Relaxed crystal structures

CaGa4O7 (C2/c), relaxed in r2SCANh:
{"group": "C2/c", "cell": {"a": 13.085, "b": 9.103, "c": 5.605, "beta": 104.84}, "sites": [["Ca", "4e", 0, 0.2066, 0.25], ["Ga", "8f", 0.1211, 0.4367, 0.7444], ["Ga", "8f", 0.16, 0.0852, 0.8133], ["O", "4e", 0, 0.4644, 0.25], ["O", "8f", 0.1137, 0.2501, 0.6364], ["O", "8f", 0.1141, 0.0655, 0.093], ["O", "8f", 0.1931, 0.4392, 0.0796]]}

CaO2 (I4/mmm), relaxed in r2SCANh:
{"group": "I4/mmm", "cell": {"a": 3.266, "c": 6.696}, "sites": [["Ca", "2a", 0, 0, 0], ["O", "4e", 0, 0, 0.3893]]}

Ca2(CN2)Cl2 (C2/m), relaxed in r2SCANh:
{"group": "C2/m", "cell": {"a": 9.347, "b": 3.982, "c": 6.932, "beta": 98.18}, "sites": [["Ca", "4i", 0.3137, 0, 0.227], ["C", "2a", 0, 0, 0], ["N", "4i", 0.8817, 0, 0.056], ["Cl", "4i", 0.6275, 0, 0.3531]]}

Ca7(CN2)3F8 (C2/m), relaxed in r2SCANh:
{"group": "C2/m", "cell": {"a": 33.84, "b": 3.726, "c": 5.494, "beta": 103.3}, "sites": [["Ca", "2a", 0, 0, 0], ["Ca", "4i", 0.5874, 0, 0.8714], ["Ca", "4i", 0.1655, 0, 0.6258], ["Ca", "4i", 0.7181, 0, 0.2069], ["C", "2d", 0, 0.5, 0.5], ["C", "4i", 0.083, 0, 0.3621], ["N", "4i", 0.5118, 0, 0.7282], ["N", "4i", 0.0748, 0, 0.1331], ["N", "4i", 0.0924, 0, 0.5904], ["F", "4i", 0.6581, 0, 0.8779], ["F", "4i", 0.6621, 0, 0.3835], ["F", "4i", 0.2219, 0, 0.459], ["F", "4i", 0.2207, 0, 0.9555]]}

Ca2SnC6O6N6 (R-3), relaxed in r2SCANh:
{"group": "R-3", "cell": {"a": 6.702, "c": 18.582}, "sites": [["Sn", "3a", 0, 0, 0], ["Ca", "6c", 0, 0, 0.1974], ["O", "18f", 0.2605, 0.2491, 0.0974], ["C", "18f", 0.2929, 0.4544, 0.0898], ["N", "18f", 0.5135, 0.6247, 0.0875]]}

Ca7(CN2)3F8 (R-3m), relaxed in r2SCANh:
{"group": "R-3m", "cell": {"a": 3.765, "c": 82.179}, "sites": [["Ca", "3a", 0, 0, 0], ["Ca", "6c", 0, 0, 0.2944], ["Ca", "6c", 0, 0, 0.4112], ["Ca", "6c", 0, 0, 0.1963], ["C", "3b", 0, 0, 0.5], ["C", "6c", 0, 0, 0.1074], ["N", "6c", 0, 0, 0.0925], ["N", "6c", 0, 0, 0.1223], ["N", "6c", 0, 0, 0.4851], ["F", "6c", 0, 0, 0.3234], ["F", "6c", 0, 0, 0.029], ["F", "6c", 0, 0, 0.3822], ["F", "6c", 0, 0, 0.2656]]}

Na3Ca4(N3)3F8 (C2/m), relaxed in r2SCANh:
{"group": "C2/m", "cell": {"a": 33.506, "b": 3.701, "c": 5.569, "beta": 101.35}, "sites": [["Na", "2a", 0, 0, 0], ["Na", "4i", 0.588, 0, 0.8687], ["Ca", "4i", 0.1666, 0, 0.6501], ["Ca", "4i", 0.7171, 0, 0.2133], ["N", "2d", 0, 0.5, 0.5], ["N", "4i", 0.0825, 0, 0.3499], ["N", "4i", 0.5084, 0, 0.7138], ["N", "4i", 0.075, 0, 0.137], ["N", "4i", 0.0903, 0, 0.5643], ["F", "4i", 0.6582, 0, 0.8903], ["F", "4i", 0.6618, 0, 0.406], ["F", "4i", 0.2218, 0, 0.4679], ["F", "4i", 0.221, 0, 0.9658]]}

Ca7(CN2)3F8 (P21/m), relaxed in r2SCANh:
{"group": "P2_1/m", "cell": {"a": 32.918, "b": 3.744, "c": 5.457, "beta": 94.5}, "sites": [["Ca", "2e", 0.0438, 0.75, 0.8957], ["Ca", "2e", 0.1304, 0.25, 0.6777], ["Ca", "2e", 0.2193, 0.75, 0.4784], ["Ca", "2e", 0.2964, 0.25, 0.1482], ["Ca", "2e", 0.3504, 0.75, 0.6803], ["Ca", "2e", 0.4119, 0.25, 0.2083], ["Ca", "2e", 0.47, 0.75, 0.7361], ["C", "2e", 0.0434, 0.25, 0.3946], ["C", "2e", 0.1313, 0.75, 0.1821], ["C", "2e", 0.2138, 0.25, 0.9717], ["N", "2e", 0.0557, 0.25, 0.6123], ["N", "2e", 0.0311, 0.25, 0.1769], ["N", "2e", 0.1436, 0.75, 0.3998], ["N", "2e", 0.119, 0.75, 0.9643], ["N", "2e", 0.2054, 0.25, 0.7492], ["N", "2e", 0.2236, 0.25, 0.1921], ["F", "2e", 0.2898, 0.75, 0.4074], ["F", "2e", 0.2932, 0.75, 0.9076], ["F", "2e", 0.3534, 0.25, 0.9292], ["F", "2e", 0.3518, 0.25, 0.4267], ["F", "2e", 0.4113, 0.75, 0.956], ["F", "2e", 0.4107, 0.75, 0.4611], ["F", "2e", 0.4706, 0.25, 0.9889], ["F", "2e", 0.4705, 0.25, 0.4835]]}
